Relaxed structures from a DFT study of interstitial Cu at the extrinsic stacking fault on (111) in Ge (Fd-3m)

They can include metastable forms, forms that only their symmetry keeps from distorting, and reference structures, such as a clean host or a free molecule. Many lattices were held, and may come from another functional. Learned potentials proposed many of the starting structures, and made any amorphous part.

A periodic cell with the fault and a point defect at one site (1 Cu and 168 Ge atoms, charge +1), relaxed in r2SCAN:
169
Lattice="12.0491 -6.9566 0 0 13.9131 0 0 0 22.9983" pbc="T T T"
Ge 6.019 -3.475 2.422
Ge 10.037 -3.469 2.418
Ge -0.001 0.001 2.442
Ge 4.025 -0.002 2.418
Ge 8.032 0 2.43
Ge 2.01 3.488 2.418
Ge 6.029 3.481 2.422
Ge 10.034 3.472 2.418
Ge -0.001 6.951 2.422
Ge 4.016 6.957 2.43
Ge 8.023 6.955 2.418
Ge 2.014 10.428 2.418
Ge 8.031 -4.636 3.221
Ge 2.02 -1.166 3.23
Ge 6.027 -1.16 3.249
Ge 10.041 -1.156 3.249
Ge 0 2.334 3.23
Ge 4.017 2.32 3.221
Ge 8.03 2.319 3.249
Ge 2.008 5.801 3.249
Ge 6.022 5.796 3.249
Ge 10.029 5.791 3.23
Ge 0 9.275 3.221
Ge 4.019 9.275 3.249
Ge 12.047 -4.541 5.69
Ge 6.03 -1.155 5.707
Ge 10.033 -1.157 5.707
Ge 4.064 2.347 5.672
Ge 8.032 2.312 5.707
Ge 12.047 2.261 5.672
Ge 2.014 5.801 5.707
Ge 6.018 5.801 5.707
Ge 9.958 5.75 5.69
Ge 4.014 9.269 5.707
Ge 7.981 9.303 5.672
Ge 2.09 12.705 5.69
Cu -0.001 0.001 6.124
Ge 8.033 -2.311 6.546
Ge 6.031 1.156 6.545
Ge 10.033 1.155 6.545
Ge 4.016 4.646 6.546
Ge 2.014 8.114 6.545
Ge 6.016 8.112 6.546
Ge 9.959 -5.748 6.566
Ge 4.066 -2.346 6.583
Ge 2.088 1.206 6.567
Ge 7.984 4.611 6.583
Ge 0.001 4.696 6.583
Ge 0.001 11.5 6.566
Ge 10.029 -5.79 9.045
Ge 8.032 -2.319 9.026
Ge 2.019 1.167 9.045
Ge 6.024 1.16 9.026
Ge 10.041 1.159 9.025
Ge 4.017 4.638 9.026
Ge 2.007 8.116 9.025
Ge 6.024 8.117 9.026
Ge 0 11.581 9.045
Ge 4.021 -2.321 9.054
Ge 0 4.644 9.054
Ge 8.028 4.635 9.054
Ge 12.048 -4.638 9.849
Ge 2.007 -1.159 9.849
Ge 10.04 5.797 9.849
Ge 8.02 -4.631 9.859
Ge 6.029 -1.156 9.854
Ge 10.033 -1.157 9.854
Ge 4.027 2.325 9.859
Ge 8.032 2.312 9.854
Ge 2.013 5.8 9.854
Ge 6.018 5.801 9.854
Ge -0.001 9.262 9.859
Ge 4.014 9.268 9.854
Ge 8.03 -4.635 12.31
Ge 2.008 -1.158 12.304
Ge 6.027 -1.157 12.307
Ge 10.039 -1.157 12.307
Ge 0 2.319 12.304
Ge 4.02 2.321 12.31
Ge 8.033 2.317 12.306
Ge 2.011 5.799 12.307
Ge 6.023 5.799 12.307
Ge 10.042 5.798 12.304
Ge 0 9.273 12.31
Ge 4.017 9.274 12.306
Ge 6.022 -3.477 13.125
Ge 10.04 -3.477 13.122
Ge 0 0 13.122
Ge 4.017 0 13.122
Ge 8.032 0 13.128
Ge 2.008 3.479 13.122
Ge 6.027 3.48 13.125
Ge 10.04 3.478 13.122
Ge 0 6.954 13.125
Ge 4.016 6.957 13.128
Ge 8.032 6.957 13.122
Ge 2.008 10.434 13.122
Ge 6.024 -3.478 15.604
Ge 10.041 -3.478 15.602
Ge 0 0 15.601
Ge 4.016 0 15.601
Ge 8.032 0 15.605
Ge 2.008 3.478 15.601
Ge 6.025 3.479 15.604
Ge 10.041 3.479 15.601
Ge 0 6.956 15.604
Ge 4.016 6.957 15.605
Ge 8.033 6.957 15.601
Ge 2.007 10.435 15.601
Ge 8.033 -4.637 16.421
Ge 2.008 -1.159 16.42
Ge 6.024 -1.158 16.42
Ge 10.041 -1.159 16.421
Ge 0 2.319 16.42
Ge 4.016 2.319 16.421
Ge 8.034 2.32 16.42
Ge 2.009 5.797 16.421
Ge 6.025 5.798 16.421
Ge 10.042 5.798 16.42
Ge 0 9.276 16.421
Ge 4.016 9.276 16.42
Ge 8.032 -4.638 18.879
Ge 2.007 -1.159 18.877
Ge 6.023 -1.159 18.877
Ge 10.04 -1.16 18.877
Ge -0.001 2.318 18.877
Ge 4.015 2.319 18.879
Ge 8.033 2.319 18.877
Ge 2.008 5.797 18.877
Ge 6.024 5.798 18.877
Ge 10.041 5.798 18.877
Ge -0.001 9.276 18.879
Ge 4.015 9.276 18.877
Ge 10.042 -5.797 19.693
Ge 4.016 -2.318 19.689
Ge 8.032 -2.318 19.691
Ge 2.007 1.159 19.693
Ge 6.026 1.16 19.691
Ge 10.041 1.159 19.691
Ge 0 4.638 19.689
Ge 4.017 4.639 19.691
Ge 8.033 4.638 19.689
Ge 2.008 8.115 19.691
Ge 6.024 8.117 19.691
Ge 0 11.596 19.693
Ge 4.015 -2.319 22.145
Ge 8.03 -2.317 22.148
Ge 6.026 1.161 22.148
Ge 10.04 1.157 22.148
Ge -0.001 4.638 22.145
Ge 4.018 4.64 22.148
Ge 8.032 4.638 22.145
Ge 2.008 8.114 22.148
Ge 6.021 8.117 22.148
Ge 10.04 -5.797 22.152
Ge 2.007 1.16 22.152
Ge -0.001 11.595 22.152
Ge 6.022 -3.477 22.963
Ge 10.04 -3.475 22.96
Ge 0 0.001 22.975
Ge 4.018 0 22.96
Ge 8.033 0.001 22.969
Ge 2.009 3.481 22.96
Ge 6.026 3.48 22.963
Ge 10.039 3.477 22.96
Ge 0 6.955 22.963
Ge 4.016 6.957 22.969
Ge 8.03 6.957 22.96
Ge 2.009 10.433 22.96

A periodic cell with the fault and a point defect at one site (1 Cu and 168 Ge atoms, charge +1), relaxed in r2SCAN:
169
Lattice="12.0491 -6.9566 0 0 13.9131 0 0 0 22.9983" pbc="T T T"
Ge 10.034 -3.477 2.429
Ge 4.016 -0.001 2.434
Ge 8.032 0.002 2.433
Ge 12.047 -0.001 2.434
Ge 2.007 3.479 2.434
Ge 6.024 3.478 2.434
Ge 10.039 3.477 2.433
Ge 4.017 6.956 2.433
Ge 8.03 6.956 2.433
Ge 12.047 6.956 2.434
Ge 2.006 10.429 2.429
Ge 6.022 10.434 2.434
Ge 12.043 -4.634 3.241
Ge 6.026 -1.159 3.246
Ge 10.039 -1.16 3.248
Ge 4.015 2.318 3.247
Ge 12.047 2.317 3.248
Ge 2.009 5.799 3.246
Ge 10.039 5.796 3.246
Ge 4.015 9.275 3.248
Ge 8.03 9.275 3.248
Ge 2.008 12.748 3.241
Ge 8.031 2.32 3.25
Ge 6.025 5.796 3.25
Ge 12.026 -4.63 5.698
Ge 6.028 -1.158 5.703
Ge 10.036 -1.159 5.705
Ge 4.02 2.322 5.706
Ge 8.029 2.321 5.708
Ge 12.043 2.311 5.705
Ge 2.011 5.8 5.703
Ge 6.024 5.794 5.708
Ge 10.035 5.794 5.702
Ge 4.014 9.271 5.705
Ge 8.022 9.275 5.705
Ge 2.002 12.73 5.698
Ge 4.024 -2.32 6.519
Ge 8.032 -2.321 6.529
Ge 1.99 1.15 6.461
Ge 6.025 1.158 6.53
Ge 10.035 1.158 6.529
Ge 0.002 4.646 6.519
Ge 4.015 4.64 6.53
Ge 8.032 4.638 6.534
Ge 12.039 4.629 6.521
Ge 2.006 8.118 6.529
Ge 6.019 8.112 6.529
Ge 10.028 8.112 6.521
Ge 2.055 1.187 8.931
Ge 4.09 -2.332 8.998
Ge 8.044 -2.319 9.008
Ge 6.041 1.171 9.008
Ge 10.037 1.16 9.008
Ge 4.034 4.647 9.008
Ge 8.046 4.646 9.014
Ge 12.044 4.62 9
Ge 0.024 4.709 8.998
Ge 2.013 8.126 9.008
Ge 6.023 8.113 9.008
Ge 10.022 8.121 9
Ge 12.003 -4.564 9.789
Ge 10.038 -1.153 9.841
Ge 6.056 -1.14 9.848
Ge 4.037 2.332 9.834
Ge 8.041 2.329 9.84
Ge 12.045 2.306 9.834
Ge 2.04 5.816 9.848
Ge 6.037 5.801 9.84
Ge 10.056 5.807 9.844
Ge 4.02 9.271 9.841
Ge 8.019 9.279 9.834
Ge 2.048 12.678 9.789
Cu 1.001 0.58 11.068
Ge 12.007 -4.562 12.346
Ge 6.036 -1.162 12.3
Ge 10.035 -1.155 12.294
Ge 3.999 2.309 12.291
Ge 8.019 2.316 12.293
Ge 12.015 2.3 12.286
Ge 2.011 5.81 12.301
Ge 6.015 5.788 12.293
Ge 10.017 5.784 12.301
Ge 4.017 9.269 12.294
Ge 7.999 9.257 12.286
Ge 2.052 12.68 12.346
Ge 9.965 -3.464 13.137
Ge 4.033 -0.005 13.135
Ge 8.033 0.004 13.126
Ge 12.043 -0.011 13.126
Ge 2.012 3.496 13.135
Ge 6.01 3.471 13.119
Ge 10.022 3.469 13.126
Ge 8.014 6.946 13.126
Ge 4.019 6.956 13.126
Ge 1.982 10.363 13.137
Ge 6.012 10.436 13.126
Ge 12 6.929 13.204
Ge 6.023 -3.476 15.605
Ge 10.032 -3.477 15.615
Ge 4.028 0.004 15.613
Ge 8.036 0.004 15.604
Ge 2.017 3.487 15.614
Ge 6.023 3.478 15.6
Ge 10.04 3.476 15.604
Ge 0 6.955 15.605
Ge 4.021 6.958 15.605
Ge 8.03 6.958 15.604
Ge 2.004 10.427 15.616
Ge 0.017 0.01 15.674
Ge 2.03 -1.167 16.437
Ge 6.033 -1.159 16.429
Ge 10.042 -1.155 16.429
Ge 0.004 2.342 16.437
Ge 4.021 2.322 16.432
Ge 8.031 2.322 16.426
Ge 12.044 2.316 16.432
Ge 2.013 5.805 16.43
Ge 6.026 5.795 16.426
Ge 10.035 5.794 16.428
Ge 4.02 9.275 16.429
Ge 8.027 9.274 16.431
Ge 12.048 -4.632 18.894
Ge 2.012 -1.163 18.894
Ge 6.026 -1.159 18.886
Ge 10.04 -1.159 18.886
Ge 4.016 2.319 18.889
Ge 8.031 2.32 18.883
Ge 12.046 2.317 18.888
Ge 2.008 5.799 18.886
Ge 6.024 5.796 18.883
Ge 10.04 5.797 18.887
Ge 4.016 9.275 18.886
Ge 8.029 9.275 18.888
Ge 10.039 -5.796 19.7
Ge 4.021 -2.321 19.705
Ge 8.033 -2.319 19.701
Ge 2.008 1.16 19.701
Ge 6.025 1.159 19.701
Ge 10.038 1.16 19.701
Ge 0 4.643 19.705
Ge 4.016 4.639 19.701
Ge 8.031 4.637 19.7
Ge 2.008 8.117 19.701
Ge 6.023 8.114 19.701
Ge 0 11.593 19.7
Ge 4.016 -2.32 22.161
Ge 8.03 -2.319 22.158
Ge 12.048 -2.318 22.161
Ge 2.007 1.159 22.159
Ge 6.024 1.159 22.159
Ge 10.039 1.159 22.158
Ge 4.015 4.638 22.159
Ge 8.032 4.637 22.159
Ge 12.047 4.637 22.159
Ge 2.007 8.114 22.158
Ge 6.023 8.115 22.158
Ge 10.039 8.115 22.158
Ge 6.024 -3.479 22.975
Ge 10.038 -3.478 22.971
Ge -0.001 0 22.974
Ge 4.016 0 22.974
Ge 8.032 0 22.974
Ge 12.048 0.001 22.975
Ge 2.008 3.479 22.974
Ge 6.024 3.478 22.974
Ge 10.04 3.478 22.973
Ge 4.016 6.956 22.974
Ge 8.031 6.956 22.973
Ge 2.007 10.433 22.971
